Relaxed surfaces of V2Ru3In (P4/mmm)

Miller indices refer to the conventional cell with roughly a = 3.0 Å, c = 9.5 Å. A slab's termination, or an adsorbate's site, needn't be the most stable one. Unless it was free, the lattice is the bulk crystal's, which may come from another functional.

A (001) slab (4 In, 12 Ru and 8 V atoms), relaxed in PBEsol:
24
Lattice="4.224 0 0 0 4.224 0 0 0 33.6594" pbc="T T F"
In 0 0 7.41
Ru 2.112 0 9.213
Ru 0 2.112 9.213
V 0 0 10.491
V 2.112 2.112 10.466
Ru 2.112 0 12.056
Ru 0 2.112 12.056
V 0 0 13.557
V 2.112 2.112 13.551
Ru 2.112 0 14.921
Ru 0 2.112 14.921
In 0 0 16.83
In 2.112 2.112 16.829
Ru 2.112 0 18.739
Ru 0 2.112 18.739
V 0 0 20.109
V 2.112 2.112 20.102
Ru 2.112 0 21.604
Ru 0 2.112 21.604
V 0 0 23.194
V 2.112 2.112 23.168
Ru 2.112 0 24.446
Ru 0 2.112 24.446
In 2.112 2.112 26.25

A (001) slab (2 In, 6 Ru and 4 V atoms), relaxed in PBEsol with the first 6 atoms held:
12
Lattice="2.9869 0 0 0 2.9869 0 0 0 31.7455" pbc="T T F"
Ru 1.493 1.493 12.055
V 0 0 13.555
Ru 1.493 1.493 14.916
In 0 0 16.83
Ru 1.493 1.493 18.744
V 0 0 20.104
In 0 0 7.223
Ru 1.493 1.493 9.197
V 0 0 10.531
Ru 1.493 1.493 21.61
V 0 0 23.179
Ru 1.493 1.493 24.366
